Relaxed structures from a DFT study of the ligand transfer F* + GaCl3 → Cl* + GaFCl2, which hands Cl to a top Hf atom (originally bonded to 5 F and 3 O) on fluorinated monoclinic HfO2(-111), with 18.3 F per nm²

They can include metastable forms and reference structures, such as a clean host or a free molecule. Learned potentials proposed many of the starting structures, and made any amorphous part.

A slab (Cl3F48GaHf36O48), relaxed in r2SCAN+rVV10 with the first 48 atoms held:
136
Lattice="11.8704 0 0 -4.9449 11.0328 0 0 0 27.5" pbc="T T F"
F 9.338 1.95 6.002
F 3.736 5.632 6
F -1.868 9.308 6
F 6.496 1.331 6.55
F 0.893 5.012 6.549
F 7.156 8.689 6.55
F 2.478 2.904 6.79
F 8.741 6.584 6.793
F 3.136 10.257 6.793
F -0.059 2.375 6.91
F 6.208 6.051 6.912
F 0.603 9.726 6.913
F 7.902 3.656 7.112
F 2.297 7.333 7.113
F -3.308 11.009 7.113
F 10.588 0.273 7.436
F 4.982 3.952 7.436
F -0.624 7.63 7.437
O 4.238 0.622 7.831
Hf 9.644 2.478 7.787
O -1.368 4.301 7.831
Hf 4.039 6.155 7.787
O 4.898 7.978 7.832
Hf -1.566 9.832 7.786
Hf 6.326 0.195 8.047
Hf 0.721 3.875 8.045
Hf 6.986 7.552 8.046
Hf 3.796 2.488 8.232
Hf -1.809 6.166 8.234
Hf 4.457 9.844 8.233
F 8.348 0.873 8.5
F 2.743 4.551 8.499
F -2.862 8.229 8.502
Hf 0.484 0.349 8.714
Hf 6.749 4.027 8.713
Hf 1.143 7.705 8.713
F 1.806 2.053 8.871
O 5.873 2.157 8.941
F 8.072 5.729 8.873
O 0.267 5.835 8.941
F 2.467 9.407 8.875
O 6.533 9.512 8.942
O -0.677 2.062 9.205
O 5.588 5.74 9.205
O -0.017 9.419 9.206
O 8.494 3.226 9.455
O 2.889 6.904 9.455
O -2.716 10.583 9.456
O 3.809 2.916 10.165
O -1.793 6.592 10.191
O 4.475 10.266 10.167
O 6.598 0.195 10.464
O 0.989 3.89 10.486
O 7.274 7.559 10.504
O 0.213 0.247 10.815
O 6.477 3.934 10.812
O 0.87 7.607 10.82
Hf 5.504 1.968 11.079
Hf -0.115 5.662 11.123
Hf 6.167 9.326 11.093
O 4.206 0.42 11.246
Hf -0.293 2.315 11.284
O -1.397 4.098 11.287
Hf 5.979 5.994 11.298
O 4.87 7.778 11.265
Hf 0.368 9.669 11.293
O 9.633 1.681 11.518
Hf 8.522 3.458 11.502
O 4.032 5.366 11.539
Hf 2.927 7.151 11.514
O -1.577 9.042 11.543
Hf -2.678 10.83 11.51
Hf 8.343 0.132 11.705
Hf 2.743 3.809 11.707
Hf -2.844 7.481 11.761
O 1.742 1.857 11.988
O 8.042 5.515 11.993
O 2.423 9.211 11.983
O 7.237 1.895 12.304
O 1.649 5.587 12.34
O -3.957 9.258 12.359
O 4.437 2.852 12.626
O 5.09 10.227 12.627
O -1.179 6.537 12.713
O -0.284 2.551 13.35
O 6.028 6.268 13.342
O 0.407 9.953 13.341
O 2.668 0.088 13.588
O 8.888 3.638 13.601
O 3.292 7.404 13.62
O 2.383 3.606 13.827
O 3.03 10.998 13.849
F 0.169 0.067 13.93
F 6.439 3.734 13.914
O -3.239 7.288 13.911
F 0.814 7.454 13.918
Hf 1.495 1.764 14.091
Hf 7.754 5.434 14.064
Hf 2.148 9.133 14.074
F 5.512 1.231 14.32
F -0.049 4.86 14.31
F 6.122 8.611 14.303
Hf 4.458 3.271 14.564
Hf 5.09 10.64 14.572
Hf 1.981 5.578 14.723
Hf -1.117 6.977 14.702
Hf -3.698 9.273 14.719
Hf 7.538 1.918 14.769
O 4.074 5.149 14.884
O -1.611 8.858 14.917
O 9.632 1.482 14.977
Hf -1.403 3.297 14.962
Hf -0.749 10.676 15.02
Hf 4.878 6.992 15.059
F -2.291 5.362 15.224
F 3.254 1.831 15.383
F 3.884 9.193 15.382
F 0.322 2.18 15.694
F 6.629 5.797 15.686
F 0.98 9.459 15.68
F 8.385 3.368 15.946
F 0.426 6.461 15.947
F 2.846 6.994 15.945
F -2.911 10.77 15.871
F 5.825 2.877 15.995
F 6.388 10.3 16.023
F 7.387 0.75 16.249
F 1.905 4.365 16.193
F 7.854 8.209 16.225
F 4.515 0.154 16.807
F -0.981 3.993 16.816
F 5.232 7.539 16.823
Cl -1.807 7.056 17.479
Ga -1.177 5.138 18.417
Cl 0.765 5.197 19.222
Cl 9.057 4.18 19.343

A slab (Cl3F48GaHf36O48), relaxed in r2SCAN+rVV10 with the first 48 atoms held:
136
Lattice="11.8704 0 0 -4.9449 11.0328 0 0 0 27.5" pbc="T T F"
F 9.338 1.95 6.002
F 3.736 5.632 6
F -1.868 9.308 6
F 6.496 1.331 6.55
F 0.893 5.012 6.549
F 7.156 8.689 6.55
F 2.478 2.904 6.79
F 8.741 6.584 6.793
F 3.136 10.257 6.793
F -0.059 2.375 6.91
F 6.208 6.051 6.912
F 0.603 9.726 6.913
F 7.902 3.656 7.112
F 2.297 7.333 7.113
F -3.308 11.009 7.113
F 10.588 0.273 7.436
F 4.982 3.952 7.436
F -0.624 7.63 7.437
O 4.238 0.622 7.831
Hf 9.644 2.478 7.787
O -1.368 4.301 7.831
Hf 4.039 6.155 7.787
O 4.898 7.978 7.832
Hf -1.566 9.832 7.786
Hf 6.326 0.195 8.047
Hf 0.721 3.875 8.045
Hf 6.986 7.552 8.046
Hf 3.796 2.488 8.232
Hf -1.809 6.166 8.234
Hf 4.457 9.844 8.233
F 8.348 0.873 8.5
F 2.743 4.551 8.499
F -2.862 8.229 8.502
Hf 0.484 0.349 8.714
Hf 6.749 4.027 8.713
Hf 1.143 7.705 8.713
F 1.806 2.053 8.871
O 5.873 2.157 8.941
F 8.072 5.729 8.873
O 0.267 5.835 8.941
F 2.467 9.407 8.875
O 6.533 9.512 8.942
O -0.677 2.062 9.205
O 5.588 5.74 9.205
O -0.017 9.419 9.206
O 8.494 3.226 9.455
O 2.889 6.904 9.455
O -2.716 10.583 9.456
O 3.81 2.907 10.173
O -1.794 6.595 10.171
O 4.471 10.269 10.175
O 6.604 0.202 10.485
O 0.998 3.878 10.476
O 7.258 7.56 10.477
O 0.211 0.252 10.815
O 6.476 3.926 10.814
O 0.87 7.605 10.815
Hf 5.507 1.971 11.091
Hf -0.103 5.651 11.089
Hf 6.163 9.326 11.09
O 4.213 0.42 11.274
Hf -0.293 2.311 11.288
O -1.395 4.096 11.251
Hf 5.971 5.988 11.295
O 4.871 7.774 11.275
Hf 0.369 9.664 11.299
O 9.634 1.685 11.535
Hf 8.531 3.471 11.507
O 4.023 5.359 11.53
Hf 2.922 7.144 11.514
O -1.58 9.041 11.535
Hf -2.681 10.826 11.516
Hf 8.344 0.128 11.725
Hf 2.738 3.808 11.717
Hf -2.868 7.489 11.715
O 1.753 1.852 11.996
O 8.017 5.534 11.978
O 2.42 9.2 11.99
O 7.253 1.903 12.338
O 1.635 5.576 12.33
O -3.967 9.262 12.331
O 4.441 2.872 12.641
O -1.179 6.539 12.641
O 5.089 10.212 12.649
O -0.264 2.575 13.348
O 5.992 6.211 13.353
O 0.39 9.889 13.354
O 2.658 0.06 13.604
O 8.962 3.776 13.586
O 3.306 7.387 13.61
F 0.165 0.065 13.936
O 2.372 3.619 13.855
O -3.244 7.299 13.854
F 0.825 7.389 13.942
O 3.01 10.952 13.86
F 6.465 3.712 13.952
Hf 1.496 1.757 14.094
Hf 7.756 5.445 14.079
Hf 2.144 9.094 14.092
F 5.488 1.202 14.301
F -0.116 4.892 14.32
F 6.152 8.551 14.298
Hf 4.458 3.279 14.578
Hf -1.167 6.957 14.582
Hf 5.104 10.622 14.582
O 9.603 1.476 14.841
Hf 7.505 1.858 14.785
Hf 1.916 5.569 14.768
Hf -3.704 9.247 14.786
Hf -1.421 3.285 14.974
O 4.005 5.138 14.986
Hf 4.853 6.966 15.043
O -1.612 8.824 14.976
Hf -0.754 10.643 15.034
F 3.249 1.839 15.382
F -2.362 5.505 15.392
F 3.908 9.167 15.379
F 0.309 2.136 15.684
F 6.604 5.785 15.69
F 0.985 9.455 15.693
F 8.381 3.334 15.903
F 2.713 7.053 15.914
F -2.894 10.75 15.902
F 5.807 2.829 16.006
F 0.166 6.535 16.017
F 6.474 10.174 15.988
F 1.734 4.414 16.248
F 7.36 0.692 16.251
F 8.023 8.076 16.255
F 4.527 0.169 16.801
F -1.03 3.917 16.814
F 5.19 7.515 16.811
Cl 10.002 1.21 18.076
Ga -1.273 3.192 18.696
Cl 9.037 4.494 19.298
Cl 0.689 3.381 19.453

A slab (Cl3F48GaHf36O48), relaxed in r2SCAN+rVV10 with the first 48 atoms held:
136
Lattice="11.8704 0 0 -4.9449 11.0328 0 0 0 27.5" pbc="T T F"
F 9.338 1.95 6.002
F 3.736 5.632 6
F -1.868 9.308 6
F 6.496 1.331 6.55
F 0.893 5.012 6.549
F 7.156 8.689 6.55
F 2.478 2.904 6.79
F 8.741 6.584 6.793
F 3.136 10.257 6.793
F -0.059 2.375 6.91
F 6.208 6.051 6.912
F 0.603 9.726 6.913
F 7.902 3.656 7.112
F 2.297 7.333 7.113
F -3.308 11.009 7.113
F 10.588 0.273 7.436
F 4.982 3.952 7.436
F -0.624 7.63 7.437
O 4.238 0.622 7.831
Hf 9.644 2.478 7.787
O -1.368 4.301 7.831
Hf 4.039 6.155 7.787
O 4.898 7.978 7.832
Hf -1.566 9.832 7.786
Hf 6.326 0.195 8.047
Hf 0.721 3.875 8.045
Hf 6.986 7.552 8.046
Hf 3.796 2.488 8.232
Hf -1.809 6.166 8.234
Hf 4.457 9.844 8.233
F 8.348 0.873 8.5
F 2.743 4.551 8.499
F -2.862 8.229 8.502
Hf 0.484 0.349 8.714
Hf 6.749 4.027 8.713
Hf 1.143 7.705 8.713
F 1.806 2.053 8.871
O 5.873 2.157 8.941
F 8.072 5.729 8.873
O 0.267 5.835 8.941
F 2.467 9.407 8.875
O 6.533 9.512 8.942
O -0.677 2.062 9.205
O 5.588 5.74 9.205
O -0.017 9.419 9.206
O 8.494 3.226 9.455
O 2.889 6.904 9.455
O -2.716 10.583 9.456
O 3.81 2.907 10.173
O -1.794 6.595 10.171
O 4.471 10.268 10.175
O 6.605 0.202 10.486
O 0.998 3.878 10.476
O 7.259 7.56 10.477
O 0.211 0.252 10.815
O 6.476 3.925 10.814
O 0.87 7.605 10.815
Hf 5.506 1.971 11.091
Hf -0.104 5.651 11.089
Hf 6.164 9.327 11.091
O 4.213 0.42 11.273
Hf -0.293 2.311 11.288
O -1.395 4.096 11.25
Hf 5.97 5.988 11.295
O 4.87 7.774 11.274
Hf 0.369 9.665 11.3
O 9.633 1.684 11.534
Hf 8.53 3.471 11.507
O 4.023 5.359 11.529
Hf 2.923 7.145 11.513
O -1.58 9.041 11.535
Hf -2.681 10.826 11.516
Hf 8.344 0.128 11.726
Hf 2.737 3.807 11.716
Hf -2.868 7.489 11.715
O 1.753 1.853 11.996
O 8.018 5.534 11.977
O 2.421 9.199 11.991
O 7.253 1.904 12.34
O 1.635 5.576 12.33
O -3.967 9.262 12.331
O 4.441 2.872 12.641
O -1.18 6.538 12.641
O 5.09 10.212 12.65
O -0.264 2.577 13.348
O 5.992 6.211 13.351
O 0.391 9.89 13.354
O 2.659 0.063 13.604
O 8.961 3.776 13.586
O 3.305 7.385 13.609
F 0.165 0.067 13.935
O 2.372 3.619 13.855
O -3.245 7.299 13.854
F 0.824 7.39 13.941
O 3.01 10.952 13.861
F 6.464 3.713 13.951
Hf 1.496 1.758 14.093
Hf 7.755 5.446 14.078
Hf 2.144 9.094 14.093
F 5.487 1.203 14.302
F -0.115 4.894 14.322
F 6.152 8.549 14.299
Hf 4.458 3.279 14.578
Hf -1.167 6.958 14.582
Hf 5.106 10.624 14.583
O 9.603 1.478 14.84
Hf 7.506 1.86 14.783
Hf 1.918 5.572 14.762
Hf -3.704 9.246 14.786
Hf -1.421 3.287 14.975
O 4.006 5.139 14.982
Hf 4.853 6.967 15.044
O -1.613 8.825 14.974
Hf -0.755 10.644 15.036
F 3.248 1.841 15.384
F -2.361 5.503 15.391
F 3.911 9.166 15.378
F 0.31 2.139 15.684
F 6.605 5.787 15.689
F 0.985 9.455 15.693
F 8.381 3.334 15.903
F 2.711 7.056 15.911
F -2.892 10.749 15.902
F 5.807 2.832 16.006
F 0.161 6.541 16.019
F 6.476 10.172 15.986
F 7.359 0.695 16.249
F 1.737 4.423 16.247
F 8.026 8.076 16.258
F 4.525 0.167 16.803
F -1.031 3.916 16.817
F 5.182 7.503 16.817
Cl 10.003 1.205 18.067
Ga -1.193 3.16 18.696
Cl 0.811 3.281 19.355
Cl 9.184 4.481 19.408

A slab (ClF47Hf36O48), relaxed in r2SCAN+rVV10 with the first 48 atoms held:
132
Lattice="11.8704 0 0 -4.9449 11.0328 0 0 0 27.5" pbc="T T F"
F 9.338 1.95 6.002
F 3.736 5.632 6
F -1.868 9.308 6
F 6.496 1.331 6.55
F 0.893 5.012 6.549
F 7.156 8.689 6.55
F 2.478 2.904 6.79
F 8.741 6.584 6.793
F 3.136 10.257 6.793
F -0.059 2.375 6.91
F 6.208 6.051 6.912
F 0.603 9.726 6.913
F 7.902 3.656 7.112
F 2.297 7.333 7.113
F -3.308 11.009 7.113
F 10.588 0.273 7.436
F 4.982 3.952 7.436
F -0.624 7.63 7.437
O 4.238 0.622 7.831
Hf 9.644 2.478 7.787
O -1.368 4.301 7.831
Hf 4.039 6.155 7.787
O 4.898 7.978 7.832
Hf -1.566 9.832 7.786
Hf 6.326 0.195 8.047
Hf 0.721 3.875 8.045
Hf 6.986 7.552 8.046
Hf 3.796 2.488 8.232
Hf -1.809 6.166 8.234
Hf 4.457 9.844 8.233
F 8.348 0.873 8.5
F 2.743 4.551 8.499
F -2.862 8.229 8.502
Hf 0.484 0.349 8.714
Hf 6.749 4.027 8.713
Hf 1.143 7.705 8.713
F 1.806 2.053 8.871
O 5.873 2.157 8.941
F 8.072 5.729 8.873
O 0.267 5.835 8.941
F 2.467 9.407 8.875
O 6.533 9.512 8.942
O -0.677 2.062 9.205
O 5.588 5.74 9.205
O -0.017 9.419 9.206
O 8.494 3.226 9.455
O 2.889 6.904 9.455
O -2.716 10.583 9.456
O 3.811 2.915 10.169
O -1.795 6.592 10.173
O 4.472 10.267 10.173
O 6.601 0.203 10.48
O 0.996 3.88 10.476
O 7.263 7.555 10.483
O 0.211 0.249 10.817
O 6.477 3.928 10.816
O 0.872 7.608 10.815
Hf 5.502 1.972 11.087
Hf -0.101 5.65 11.086
Hf 6.164 9.327 11.092
O 4.21 0.418 11.265
Hf -0.297 2.312 11.299
O -1.394 4.097 11.258
Hf 5.976 5.988 11.303
O 4.872 7.775 11.27
Hf 0.367 9.665 11.298
O 9.629 1.683 11.533
Hf 8.531 3.473 11.513
O 4.028 5.363 11.54
Hf 2.925 7.15 11.512
O -1.58 9.036 11.539
Hf -2.68 10.822 11.513
Hf 8.343 0.13 11.715
Hf 2.736 3.811 11.71
Hf -2.869 7.48 11.722
O 1.755 1.854 11.983
O 8.028 5.525 11.995
O 2.421 9.207 11.988
O 7.243 1.903 12.336
O 1.638 5.583 12.33
O -3.965 9.254 12.337
O 4.423 2.859 12.632
O -1.17 6.535 12.639
O 5.093 10.223 12.641
O -0.275 2.552 13.358
O 6.014 6.236 13.356
O 0.4 9.91 13.353
O 2.652 0.052 13.602
O 8.942 3.724 13.596
O 3.312 7.405 13.604
F 0.172 0.053 13.941
O 2.363 3.627 13.852
F 6.424 3.733 13.916
O -3.235 7.289 13.867
F 0.833 7.41 13.929
O 3.027 10.979 13.855
Hf 1.492 1.761 14.075
Hf 7.76 5.419 14.102
Hf 2.154 9.115 14.088
F 5.488 1.218 14.304
F -0.1 4.885 14.34
F 6.157 8.582 14.317
Hf 4.433 3.291 14.567
Hf -1.154 6.967 14.571
Hf 5.103 10.658 14.576
Hf 7.504 1.907 14.742
Hf 1.924 5.589 14.756
Hf -3.69 9.254 14.762
O 9.594 1.497 14.974
O 4.008 5.162 14.953
Hf 4.862 6.986 15.033
O -1.602 8.833 14.962
Hf -0.752 10.659 15.033
Hf -1.414 3.305 15.062
F 3.244 1.83 15.372
F -2.331 5.496 15.371
F 3.917 9.192 15.373
F 0.346 2.134 15.679
F 6.601 5.808 15.697
F 0.998 9.482 15.691
F 8.232 3.459 15.843
F 2.714 7.078 15.902
F -2.896 10.741 15.904
F 5.754 2.867 16.003
F 0.18 6.56 16.009
F 6.423 10.235 16.017
F 7.346 0.774 16.244
F 1.783 4.446 16.254
F 8.01 8.116 16.258
F 4.509 0.154 16.814
F 5.168 7.51 16.819
Cl -1.162 3.759 17.354
